Relaxed structures from a DFT study of an N vacancy near the interface of pseudomorphic Al0.5Ga0.5N on GaN(0001)

They can include metastable forms and reference structures, such as a clean host or a free molecule. Learned potentials proposed many of the starting structures, and made any amorphous part.

A periodic cell (Al80Ga240N319, charge -1), relaxed in HSE06:
639
Lattice="12.7344 11.0283 0 -12.7344 11.0283 0 0 0 25.6158" pbc="T T T"
N -0.012 1.808 0.688
N -4.798 4.595 0.672
N -1.626 4.603 0.688
N 1.566 4.581 0.666
N 4.753 4.587 0.739
N -0.001 7.336 0.688
N 3.166 7.336 0.739
N 6.355 7.343 0.683
N -6.378 7.355 0.683
N -3.19 7.353 0.725
N -11.147 10.107 0.724
N -7.97 10.116 0.688
N -4.779 10.11 0.731
N -1.594 10.098 0.69
N 1.585 10.101 0.733
N 4.762 10.099 0.683
N 7.951 10.103 0.723
N 11.129 10.094 0.672
N -9.565 12.875 0.688
N -6.376 12.864 0.734
N -3.19 12.858 0.687
N -0.004 12.861 0.731
N 3.172 12.86 0.683
N 6.356 12.863 0.723
N 9.533 12.859 0.666
N -4.788 15.615 0.685
N -1.597 15.619 0.729
N 1.582 15.62 0.683
N 4.765 15.624 0.725
N -3.19 18.372 0.726
N -0.008 18.376 0.681
N 3.179 18.382 0.728
Ga -3.208 3.669 1.319
Ga -0.038 3.656 1.282
Ga -4.788 6.43 1.335
Ga -1.593 6.431 1.347
Ga -6.382 9.192 1.342
Ga 6.353 9.179 1.338
Ga 9.546 9.185 1.347
Ga -1.601 11.934 1.343
Ga 4.76 11.936 1.337
Ga 7.952 11.944 1.344
Ga 11.122 11.934 1.319
Ga -11.146 11.951 1.347
Ga -3.197 14.696 1.341
Ga 3.17 14.697 1.337
Ga 6.359 14.704 1.347
Ga -4.79 17.451 1.34
Ga 1.582 17.457 1.337
Ga -0.012 20.215 1.334
Ga 3.139 3.682 1.374
Ga 1.573 6.393 1.374
Ga 4.769 6.429 1.36
Ga -9.553 9.195 1.353
Ga -3.184 9.189 1.355
Ga -0.008 9.166 1.353
Ga 3.178 9.178 1.357
Ga -4.78 11.95 1.357
Ga 1.59 11.94 1.355
Ga -7.983 11.955 1.353
Ga -6.379 14.705 1.359
Ga -0.002 14.702 1.352
Ga -1.593 17.46 1.351
Ga 4.774 17.465 1.351
N -0.123 3.608 3.18
N -3.234 3.665 3.273
N 3.115 3.706 3.34
N -4.786 6.436 3.296
N -1.593 6.431 3.299
N 1.582 6.36 3.339
N 4.776 6.432 3.306
N -9.554 9.197 3.307
N -6.38 9.201 3.303
N -3.186 9.189 3.309
N 0.002 9.155 3.316
N 3.178 9.173 3.307
N 6.358 9.183 3.296
N 9.54 9.178 3.3
N -1.595 11.931 3.304
N 1.588 11.936 3.309
N 4.762 11.938 3.296
N 7.942 11.94 3.297
N 11.104 11.916 3.273
N -11.147 11.953 3.299
N -7.987 11.969 3.316
N -4.782 11.95 3.311
N -6.382 14.707 3.308
N -3.19 14.696 3.301
N -0.002 14.699 3.307
N 3.173 14.699 3.297
N 6.348 14.703 3.3
N -4.781 17.452 3.298
N -1.59 17.458 3.306
N 1.588 17.46 3.297
N 4.772 17.466 3.306
N -0.005 20.217 3.295
Ga -0.038 1.812 3.895
Ga -4.797 4.596 3.932
Ga -1.637 4.58 3.895
Ga -3.181 7.346 3.934
Ga 3.17 7.323 3.949
Ga 6.364 7.347 3.941
Ga -6.371 7.362 3.938
Ga -11.148 10.121 3.934
Ga -7.97 10.131 3.945
Ga -4.778 10.11 3.938
Ga -1.583 10.088 3.946
Ga 1.59 10.091 3.942
Ga 4.767 10.098 3.939
Ga 7.95 10.103 3.931
Ga 11.13 10.098 3.933
Ga -6.38 12.872 3.943
Ga -3.184 12.858 3.942
Ga -0.003 12.857 3.937
Ga 3.178 12.861 3.938
Ga 6.354 12.863 3.93
Ga 9.534 12.861 3.921
Ga -4.785 15.617 3.942
Ga -1.596 15.619 3.935
Ga 1.587 15.623 3.937
Ga 4.763 15.625 3.933
Ga -3.19 18.371 3.934
Ga 0 18.383 3.936
Ga 3.18 18.387 3.934
Ga 4.745 4.596 3.95
Ga 0.022 7.304 3.978
Ga -9.581 12.912 3.978
Ga 1.403 4.488 4.056
N -0.031 1.795 5.851
N -4.792 4.603 5.889
N -1.648 4.593 5.851
N 4.856 4.626 5.892
N 0.109 7.25 5.935
N -3.161 7.349 5.893
N -6.365 7.37 5.895
N 3.252 7.402 5.891
N 6.405 7.369 5.897
N -11.134 10.137 5.892
N -4.766 10.11 5.896
N -1.559 10.074 5.903
N 1.6 10.104 5.9
N 4.791 10.128 5.896
N 7.965 10.114 5.89
N 11.137 10.102 5.889
N -7.969 10.156 5.902
N -6.362 12.873 5.901
N -3.17 12.854 5.9
N 0.003 12.863 5.896
N 3.181 12.869 5.897
N 6.364 12.876 5.889
N 9.537 12.865 5.879
N -9.583 13.013 5.935
N -4.745 15.621 5.898
N -1.579 15.624 5.894
N 1.594 15.629 5.895
N 4.769 15.632 5.892
N -3.171 18.379 5.893
N 0.01 18.391 5.894
N 3.188 18.395 5.894
Ga 0.074 3.722 6.25
Ga -3.194 3.674 6.514
Ga -4.764 6.441 6.519
Ga -1.55 6.411 6.514
Ga 4.814 6.453 6.53
Ga 0.044 9.121 6.532
Ga -9.55 9.213 6.526
Ga -6.374 9.215 6.525
Ga -3.171 9.182 6.527
Ga 3.201 9.203 6.533
Ga 6.377 9.2 6.528
Ga 9.553 9.189 6.525
Ga -4.775 11.947 6.53
Ga -1.577 11.923 6.527
Ga 1.592 11.939 6.53
Ga 11.131 11.949 6.514
Ga -11.142 11.999 6.514
Ga -7.994 12.02 6.532
Ga 4.779 11.957 6.527
Ga 7.955 11.951 6.52
Ga -6.343 14.71 6.534
Ga -3.165 14.697 6.528
Ga 0.007 14.702 6.527
Ga 3.183 14.708 6.527
Ga 6.362 14.713 6.524
Ga -4.757 17.46 6.529
Ga -1.58 17.465 6.525
Ga 1.599 17.47 6.525
Ga 4.779 17.472 6.525
Ga 0.008 20.238 6.52
Ga 3.146 3.956 6.608
Ga 1.815 6.258 6.607
N 0.053 3.709 8.354
N -3.173 3.681 8.473
N -4.769 6.439 8.479
N -1.58 6.44 8.479
N 4.798 6.445 8.501
N -9.547 9.198 8.487
N -6.363 9.197 8.484
N -3.177 9.191 8.489
N 0.01 9.193 8.49
N 3.2 9.204 8.498
N 6.379 9.2 8.489
N 9.56 9.197 8.487
N -4.768 11.95 8.491
N -1.583 11.946 8.486
N 1.598 11.949 8.491
N -11.131 11.958 8.479
N -7.951 11.956 8.489
N 4.783 11.958 8.487
N 7.964 11.955 8.483
N 11.15 11.96 8.473
N -6.346 14.711 8.498
N -3.168 14.705 8.488
N 0.009 14.706 8.489
N 3.19 14.709 8.486
N 6.373 14.712 8.486
N -4.759 17.466 8.49
N -1.581 17.465 8.487
N 1.599 17.467 8.484
N 4.78 17.468 8.486
N 0.007 20.227 8.48
N 3.224 3.677 8.57
N 1.613 6.468 8.569
Ga 0.015 1.883 9.057
Ga -4.76 4.602 9.108
Ga -1.548 4.589 9.057
Ga 1.613 4.607 9.113
Ga 4.802 4.608 9.146
Ga -3.171 7.348 9.111
Ga -6.358 7.359 9.111
Ga 0.012 7.357 9.123
Ga 3.208 7.367 9.145
Ga 6.386 7.362 9.123
Ga -11.14 10.126 9.111
Ga -7.953 10.121 9.112
Ga -4.769 10.11 9.118
Ga -1.58 10.107 9.113
Ga 1.6 10.108 9.123
Ga 4.788 10.12 9.121
Ga 7.968 10.118 9.118
Ga 11.154 10.125 9.109
Ga -9.539 12.875 9.123
Ga -6.362 12.873 9.123
Ga -3.174 12.867 9.117
Ga 0.005 12.866 9.12
Ga 3.19 12.871 9.117
Ga 6.374 12.874 9.117
Ga 9.56 12.876 9.106
Ga -4.757 15.628 9.121
Ga -1.582 15.627 9.12
Ga 1.6 15.63 9.116
Ga 4.781 15.629 9.117
Ga -3.172 18.387 9.12
Ga 0.009 18.391 9.113
Ga 3.188 18.39 9.117
N 0.004 1.853 11.044
N -1.578 4.593 11.044
N -4.766 4.601 11.068
N 1.598 4.599 11.084
N 4.793 4.605 11.107
N -6.36 7.357 11.071
N -3.18 7.352 11.076
N 0.003 7.361 11.088
N 3.201 7.362 11.107
N 6.384 7.362 11.083
N -11.141 10.115 11.076
N -7.95 10.114 11.074
N -4.771 10.11 11.081
N -1.584 10.114 11.075
N 1.596 10.112 11.087
N 4.787 10.119 11.081
N 7.965 10.115 11.081
N 11.152 10.118 11.069
N -9.541 12.865 11.088
N -6.362 12.868 11.087
N -3.174 12.87 11.077
N 0.003 12.868 11.082
N 3.191 12.873 11.077
N 6.371 12.871 11.08
N 9.558 12.873 11.066
N -4.76 15.63 11.082
N -1.586 15.626 11.082
N 1.6 15.629 11.075
N 4.779 15.627 11.08
N -3.175 18.386 11.082
N 0.009 18.387 11.073
N 3.186 18.385 11.079
Ga -3.17 3.683 11.696
Ga 0.009 3.683 11.697
Ga 3.189 3.679 11.71
Ga -4.771 6.436 11.71
Ga -1.583 6.429 11.692
Ga 1.597 6.437 11.71
Ga 4.793 6.443 11.721
Ga -9.545 9.2 11.701
Ga -6.364 9.192 11.713
Ga -3.174 9.191 11.702
Ga 0.002 9.192 11.72
Ga 3.195 9.2 11.715
Ga 6.375 9.197 11.72
Ga 9.562 9.2 11.702
Ga -7.956 11.949 11.719
Ga -1.588 11.947 11.717
Ga -11.142 11.959 11.692
Ga -4.767 11.95 11.706
Ga 1.599 11.952 11.707
Ga 4.78 11.953 11.718
Ga 7.969 11.956 11.702
Ga 11.154 11.959 11.696
Ga -6.352 14.708 11.715
Ga -3.176 14.705 11.719
Ga 0.009 14.709 11.706
Ga 3.188 14.708 11.716
Ga 6.378 14.712 11.701
Ga -4.766 17.465 11.72
Ga -1.582 17.467 11.705
Ga 1.595 17.466 11.714
Ga 4.783 17.468 11.702
Ga 0.004 20.224 11.711
N -3.208 3.664 13.672
N 0.033 3.696 13.657
N 3.16 3.662 13.686
N -4.802 6.419 13.681
N -1.559 6.45 13.655
N 1.567 6.42 13.686
N 4.815 6.456 13.676
N -9.517 9.212 13.659
N -6.394 9.175 13.684
N -3.148 9.21 13.66
N -0.026 9.178 13.69
N 3.219 9.215 13.67
N 6.343 9.178 13.689
N 9.586 9.212 13.659
N -7.983 11.931 13.689
N -1.618 11.932 13.687
N 4.75 11.935 13.687
N 11.118 11.935 13.672
N -11.112 11.969 13.654
N -4.739 11.966 13.663
N 1.626 11.969 13.664
N 7.994 11.97 13.659
N -6.328 14.723 13.671
N -3.207 14.689 13.688
N 0.035 14.725 13.663
N 3.157 14.691 13.686
N 6.402 14.726 13.658
N -4.798 17.447 13.69
N 1.566 17.447 13.684
N -1.556 17.482 13.662
N 4.809 17.483 13.659
N -0.026 20.204 13.681
Ga 0.005 1.844 14.273
Al -4.77 4.597 14.257
Ga -1.585 4.598 14.273
Al 1.595 4.598 14.258
Ga 4.782 4.598 14.279
Al -6.364 7.354 14.262
Ga -3.176 7.354 14.273
Al 0.002 7.352 14.259
Ga 3.189 7.357 14.279
Al 6.373 7.356 14.271
Ga -11.137 10.116 14.272
Al -7.956 10.111 14.264
Ga -4.769 10.112 14.277
Al -1.59 10.111 14.266
Ga 1.597 10.114 14.281
Al 4.779 10.113 14.268
Ga 7.967 10.116 14.276
Al 11.146 10.115 14.258
Al -9.55 12.869 14.259
Ga -6.36 12.869 14.281
Al -3.18 12.867 14.267
Ga 0.006 12.87 14.279
Al 3.186 12.869 14.266
Ga 6.374 12.872 14.276
Al 9.556 12.871 14.254
Al -4.77 15.626 14.269
Ga -1.584 15.628 14.279
Al 1.595 15.626 14.265
Ga 4.782 15.629 14.276
Ga -3.175 18.386 14.278
Al 0.003 18.384 14.263
Ga 3.19 18.386 14.275
N 0.03 1.856 16.233
N -4.806 4.578 16.156
N -1.562 4.613 16.233
N 1.561 4.578 16.158
N 4.807 4.613 16.239
N -6.398 7.335 16.16
N -0.032 7.335 16.159
N 6.339 7.336 16.167
N -3.154 7.37 16.234
N 3.214 7.371 16.239
N -11.112 10.127 16.233
N -7.99 10.091 16.161
N -4.745 10.127 16.237
N -1.624 10.093 16.163
N 1.622 10.128 16.24
N 4.746 10.093 16.165
N 7.99 10.128 16.236
N 11.112 10.093 16.157
N -9.582 12.848 16.159
N -3.214 12.849 16.165
N 3.152 12.85 16.163
N -6.336 12.883 16.24
N 0.03 12.885 16.239
N 6.397 12.885 16.235
N 9.52 12.85 16.154
N -4.804 15.607 16.166
N -1.561 15.641 16.239
N 1.561 15.606 16.163
N 4.805 15.642 16.235
N -3.152 18.399 16.238
N -0.03 18.363 16.161
N 3.214 18.399 16.235
Ga -3.191 3.672 16.799
Al 0.007 3.681 16.795
Ga 3.175 3.672 16.801
Ga -4.783 6.429 16.801
Al -1.586 6.438 16.796
Ga 1.583 6.429 16.801
Al 4.782 6.438 16.8
Al -9.545 9.195 16.798
Ga -6.375 9.186 16.804
Al -3.178 9.194 16.799
Ga -0.008 9.186 16.803
Al 3.19 9.195 16.802
Ga 6.36 9.187 16.806
Al 9.558 9.195 16.798
Ga -7.967 11.943 16.803
Ga -1.6 11.943 16.807
Ga 4.768 11.944 16.805
Ga 11.135 11.944 16.799
Al -11.136 11.952 16.796
Al -4.769 11.951 16.802
Al 1.598 11.952 16.803
Al 7.966 11.953 16.796
Al -6.36 14.708 16.802
Ga -3.191 14.7 16.808
Al 0.007 14.709 16.802
Ga 3.176 14.701 16.805
Al 6.374 14.71 16.797
Ga -4.782 17.458 16.808
Al -1.585 17.466 16.801
Ga 1.584 17.458 16.804
Al 4.782 17.466 16.799
Ga -0.008 20.216 16.801
N 0.032 3.696 18.691
N -1.56 6.454 18.692
N 4.809 6.453 18.695
N -9.517 9.21 18.693
N -3.151 9.211 18.695
N 3.216 9.21 18.697
N 9.583 9.209 18.693
N -11.109 11.966 18.691
N -4.742 11.967 18.698
N 1.624 11.967 18.698
N 7.991 11.967 18.691
N -6.334 14.724 18.697
N 0.033 14.724 18.697
N 6.399 14.725 18.692
N -1.558 17.48 18.696
N 4.808 17.482 18.694
N -3.218 3.658 18.759
N 3.151 3.658 18.761
N -4.809 6.416 18.761
N 1.559 6.415 18.761
N -6.4 9.173 18.764
N -0.033 9.173 18.764
N 6.334 9.172 18.766
N -7.991 11.929 18.763
N -1.624 11.929 18.767
N 4.742 11.929 18.765
N 11.109 11.928 18.759
N -3.216 14.686 18.768
N 3.15 14.686 18.765
N -4.808 17.442 18.767
N 1.559 17.443 18.764
N -0.033 20.2 18.761
Ga 0.007 1.842 19.328
Al -4.784 4.593 19.328
Ga -1.586 4.6 19.328
Al 1.585 4.592 19.329
Ga 4.782 4.6 19.334
Al -6.375 7.35 19.332
Al -0.007 7.349 19.33
Al 6.359 7.348 19.335
Ga -3.177 7.358 19.331
Ga 3.19 7.356 19.334
Ga -11.136 10.114 19.331
Al -7.966 10.107 19.333
Ga -4.769 10.114 19.336
Al -1.599 10.105 19.334
Ga 1.598 10.113 19.336
Al 4.767 10.105 19.335
Ga 7.966 10.114 19.332
Al 11.135 10.105 19.329
Al -9.557 12.863 19.33
Ga -6.361 12.871 19.336
Al -3.191 12.862 19.337
Ga 0.007 12.871 19.337
Al 3.176 12.863 19.335
Ga 6.373 12.871 19.331
Al 9.542 12.863 19.327
Al -4.783 15.619 19.336
Ga -1.585 15.628 19.336
Al 1.585 15.62 19.334
Ga 4.782 15.629 19.333
Ga -3.177 18.385 19.334
Al -0.007 18.377 19.332
Ga 3.191 18.386 19.334
N -4.818 4.575 21.22
N 1.552 4.573 21.221
N -6.407 7.333 21.225
N -0.038 7.331 21.221
N 6.327 7.328 21.228
N -7.998 10.089 21.226
N -1.63 10.087 21.227
N 4.735 10.086 21.227
N 11.103 10.084 21.22
N -9.588 12.845 21.221
N -3.222 12.844 21.229
N 3.144 12.844 21.227
N 9.508 12.843 21.217
N -4.815 15.6 21.229
N 1.552 15.602 21.227
N -0.039 18.358 21.225
N 0.026 1.852 21.288
N -1.568 4.612 21.289
N 4.801 4.611 21.295
N -3.159 7.37 21.292
N 3.21 7.367 21.294
N -11.115 10.124 21.291
N -4.749 10.127 21.297
N 1.618 10.124 21.297
N 7.984 10.124 21.292
N -6.341 12.883 21.297
N 0.027 12.882 21.298
N 6.392 12.882 21.292
N -1.565 15.638 21.297
N 4.8 15.641 21.294
N -3.157 18.394 21.295
N 3.21 18.397 21.295
Ga -3.202 3.668 21.854
Al 0 3.677 21.858
Ga 3.169 3.668 21.862
Ga -4.79 6.428 21.862
Al -1.591 6.438 21.86
Ga 1.577 6.425 21.862
Al 4.774 6.433 21.87
Al -9.549 9.193 21.866
Ga -6.382 9.185 21.867
Al -3.182 9.193 21.868
Ga -0.014 9.181 21.868
Al 3.184 9.188 21.87
Ga 6.352 9.181 21.865
Al 9.551 9.19 21.863
Al -11.139 11.948 21.859
Ga -7.974 11.942 21.867
Al -4.775 11.95 21.87
Ga -1.606 11.938 21.869
Al 1.593 11.947 21.869
Ga 4.76 11.938 21.865
Al 7.958 11.947 21.861
Ga 11.125 11.937 21.854
Al -6.369 14.706 21.871
Ga -3.198 14.696 21.869
Al 0.001 14.705 21.869
Ga 3.169 14.697 21.865
Al 6.366 14.706 21.863
Ga -4.791 17.452 21.867
Al -1.59 17.462 21.867
Ga 1.578 17.454 21.865
Al 4.777 17.464 21.866
Ga -0.013 20.211 21.861
N 0.023 3.691 23.749
N -3.234 3.651 23.807
N 3.141 3.654 23.817
N -4.817 6.414 23.819
N 1.55 6.409 23.817
N 4.8 6.447 23.766
N -1.563 6.458 23.751
N -9.519 9.209 23.761
N -6.408 9.172 23.825
N -3.154 9.21 23.763
N -0.039 9.165 23.826
N 3.21 9.202 23.765
N 6.325 9.165 23.822
N 9.577 9.204 23.756
N -8.001 11.928 23.825
N -1.631 11.923 23.827
N 4.733 11.922 23.823
N 11.095 11.919 23.807
N -11.108 11.963 23.751
N -4.747 11.967 23.765
N 1.62 11.962 23.764
N 7.982 11.961 23.754
N -6.343 14.722 23.766
N -3.224 14.681 23.826
N 0.029 14.721 23.763
N 3.142 14.681 23.823
N 6.391 14.721 23.756
N -4.817 17.437 23.824
N 1.553 17.439 23.823
N -1.562 17.478 23.761
N 4.805 17.481 23.761
N -0.039 20.196 23.818
Ga -0.004 1.827 24.367
Al -4.791 4.592 24.392
Ga -1.605 4.6 24.367
Al 1.578 4.588 24.392
Ga 4.766 4.592 24.404
Al -0.007 7.342 24.405
Ga 3.176 7.345 24.403
Al 6.354 7.343 24.402
Al -6.377 7.351 24.401
Ga -3.184 7.354 24.391
Ga -11.143 10.111 24.39
Al -7.97 10.11 24.405
Ga -4.775 10.112 24.396
Al -1.599 10.101 24.407
Ga 1.59 10.105 24.398
Al 4.763 10.1 24.402
Ga 7.956 10.107 24.388
Al 11.13 10.1 24.392
Al -9.563 12.867 24.405
Ga -6.371 12.867 24.399
Al -3.193 12.86 24.405
Ga 0 12.865 24.396
Al 3.173 12.859 24.401
Ga 6.364 12.865 24.388
Al 9.536 12.859 24.387
Al -4.788 15.616 24.404
Ga -1.593 15.623 24.394
Al 1.582 15.619 24.401
Ga 4.773 15.625 24.391
Ga -3.186 18.378 24.391
Al -0.009 18.376 24.399
Ga 3.184 18.383 24.392
